Relaxed structures: Fr2CdTe2

In Fr2CdTe2, one Cd atom in 6 was replaced by Cu or In. All runs used one cell of 30 atoms, in which the atoms and the lattice relaxed.

Cu substituting for Cd in Fr2CdTe2 (Ibam), 1 in 6, spin-polarized, relaxed in HSE06:
{"group": "C2", "cell": {"a": 11.04, "b": 15.715, "c": 17.086, "beta": 104.81}, "sites": [["Cd", "2b", 0, 0.2498, 0.5], ["Cd", "4c", 0.1659, 0.2505, 0.3334], ["Cd", "4c", 0.1684, 0.75, 0.8338], ["Cu", "2a", 0, 0.7491, 0], ["Fr", "4c", 0.0319, 0.3935, 0.139], ["Fr", "4c", 0.036, 0.6052, 0.6451], ["Fr", "4c", 0.1302, 0.8928, 0.1886], ["Fr", "4c", 0.1379, 0.1074, 0.6943], ["Fr", "4c", 0.2002, 0.8952, 0.475], ["Fr", "4c", 0.2028, 0.1059, 0.9754], ["Te", "4c", 0.0287, 0.6494, 0.1319], ["Te", "4c", 0.0416, 0.351, 0.6456], ["Te", "4c", 0.1241, 0.1499, 0.1879], ["Te", "4c", 0.1278, 0.8517, 0.689], ["Te", "4c", 0.1872, 0.8487, 0.9769], ["Te", "4c", 0.2077, 0.1494, 0.4789]]}

Cu substituting for Cd in Fr2CdTe2 (Ibam), 1 in 6, spin-polarized, relaxed in PBEsol:
{"group": "C2", "cell": {"a": 10.819, "b": 15.44, "c": 16.777, "beta": 105.08}, "sites": [["Cd", "2b", 0, 0.25, 0.5], ["Cd", "4c", 0.1656, 0.2504, 0.3332], ["Cd", "4c", 0.1685, 0.7499, 0.8337], ["Cu", "2a", 0, 0.749, 0], ["Fr", "4c", 0.0333, 0.3937, 0.1392], ["Fr", "4c", 0.0362, 0.6062, 0.6456], ["Fr", "4c", 0.1291, 0.8923, 0.1883], ["Fr", "4c", 0.1369, 0.1079, 0.6938], ["Fr", "4c", 0.2012, 0.8945, 0.4754], ["Fr", "4c", 0.204, 0.1056, 0.9764], ["Te", "4c", 0.0323, 0.6501, 0.1325], ["Te", "4c", 0.0432, 0.3528, 0.6465], ["Te", "4c", 0.1224, 0.1481, 0.1872], ["Te", "4c", 0.1266, 0.8535, 0.6882], ["Te", "4c", 0.1891, 0.8478, 0.9791], ["Te", "4c", 0.209, 0.1478, 0.4794]]}

Cu substituting for Cd in Fr2CdTe2 (Ibam), 1 in 6, spin-polarized, relaxed in r2SCAN:
{"group": "C2", "cell": {"a": 11.016, "b": 15.752, "c": 17.052, "beta": 104.8}, "sites": [["Cd", "2b", 0, 0.25, 0.5], ["Cd", "4c", 0.1659, 0.2504, 0.3331], ["Cd", "4c", 0.1681, 0.75, 0.8341], ["Cu", "2a", 0, 0.7491, 0], ["Fr", "4c", 0.0324, 0.3939, 0.1385], ["Fr", "4c", 0.0352, 0.6054, 0.6453], ["Fr", "4c", 0.1306, 0.8931, 0.1891], ["Fr", "4c", 0.1379, 0.1073, 0.6943], ["Fr", "4c", 0.2003, 0.8953, 0.4751], ["Fr", "4c", 0.2024, 0.105, 0.9756], ["Te", "4c", 0.0306, 0.6504, 0.132], ["Te", "4c", 0.0416, 0.3515, 0.6458], ["Te", "4c", 0.1242, 0.1494, 0.1877], ["Te", "4c", 0.1275, 0.8522, 0.6891], ["Te", "4c", 0.1878, 0.8475, 0.978], ["Te", "4c", 0.2078, 0.149, 0.4788]]}

In substituting for Cd in Fr2CdTe2 (Ibam), 1 in 6, spin-polarized, relaxed in HSE06:
{"group": "C2", "cell": {"a": 11.135, "b": 15.761, "c": 17.239, "beta": 104.76}, "sites": [["Cd", "2b", 0, 0.2489, 0.5], ["Cd", "4c", 0.1657, 0.2491, 0.3334], ["Cd", "4c", 0.1677, 0.7505, 0.8318], ["Fr", "4c", 0.032, 0.3951, 0.1446], ["Fr", "4c", 0.0355, 0.6047, 0.6395], ["Fr", "4c", 0.1317, 0.1041, 0.6897], ["Fr", "4c", 0.1319, 0.8948, 0.1916], ["Fr", "4c", 0.2018, 0.8928, 0.4759], ["Fr", "4c", 0.2022, 0.1085, 0.9752], ["In", "2a", 0, 0.7515, 0], ["Te", "4c", 0.0392, 0.6477, 0.1515], ["Te", "4c", 0.0406, 0.3491, 0.6445], ["Te", "4c", 0.1259, 0.1496, 0.1882], ["Te", "4c", 0.1273, 0.8496, 0.687], ["Te", "4c", 0.2053, 0.1482, 0.4775], ["Te", "4c", 0.2128, 0.8559, 0.9742]]}

In substituting for Cd in Fr2CdTe2 (Ibam), 1 in 6, spin-polarized, relaxed in PBEsol:
{"group": "C2", "cell": {"a": 10.916, "b": 15.502, "c": 16.909, "beta": 104.91}, "sites": [["Cd", "2b", 0, 0.2494, 0.5], ["Cd", "4c", 0.1662, 0.2495, 0.3334], ["Cd", "4c", 0.1674, 0.7503, 0.8323], ["Fr", "4c", 0.0337, 0.3941, 0.1445], ["Fr", "4c", 0.0361, 0.6055, 0.6404], ["Fr", "4c", 0.1307, 0.1055, 0.6895], ["Fr", "4c", 0.1315, 0.8939, 0.1909], ["Fr", "4c", 0.2025, 0.8927, 0.4762], ["Fr", "4c", 0.2027, 0.1082, 0.9756], ["In", "2a", 0, 0.7509, 0], ["Te", "4c", 0.0409, 0.6458, 0.1517], ["Te", "4c", 0.042, 0.351, 0.6456], ["Te", "4c", 0.1248, 0.1479, 0.1874], ["Te", "4c", 0.1253, 0.8515, 0.6869], ["Te", "4c", 0.2075, 0.1474, 0.4786], ["Te", "4c", 0.2147, 0.8565, 0.9759]]}

In substituting for Cd in Fr2CdTe2 (Ibam), 1 in 6, spin-polarized, relaxed in r2SCAN:
{"group": "C2", "cell": {"a": 11.114, "b": 15.809, "c": 17.212, "beta": 104.82}, "sites": [["Cd", "2b", 0, 0.249, 0.5], ["Cd", "4c", 0.1658, 0.2492, 0.3335], ["Cd", "4c", 0.1677, 0.7505, 0.8318], ["Fr", "4c", 0.0321, 0.395, 0.1448], ["Fr", "4c", 0.0357, 0.6045, 0.6394], ["Fr", "4c", 0.1315, 0.1041, 0.6897], ["Fr", "4c", 0.132, 0.8948, 0.1914], ["Fr", "4c", 0.2018, 0.8932, 0.4758], ["Fr", "4c", 0.2023, 0.1083, 0.9752], ["In", "2a", 0, 0.7513, 0], ["Te", "4c", 0.0393, 0.6473, 0.1515], ["Te", "4c", 0.0409, 0.3495, 0.6447], ["Te", "4c", 0.1256, 0.1492, 0.1882], ["Te", "4c", 0.1269, 0.8499, 0.6869], ["Te", "4c", 0.2057, 0.1482, 0.4779], ["Te", "4c", 0.2131, 0.856, 0.9744]]}
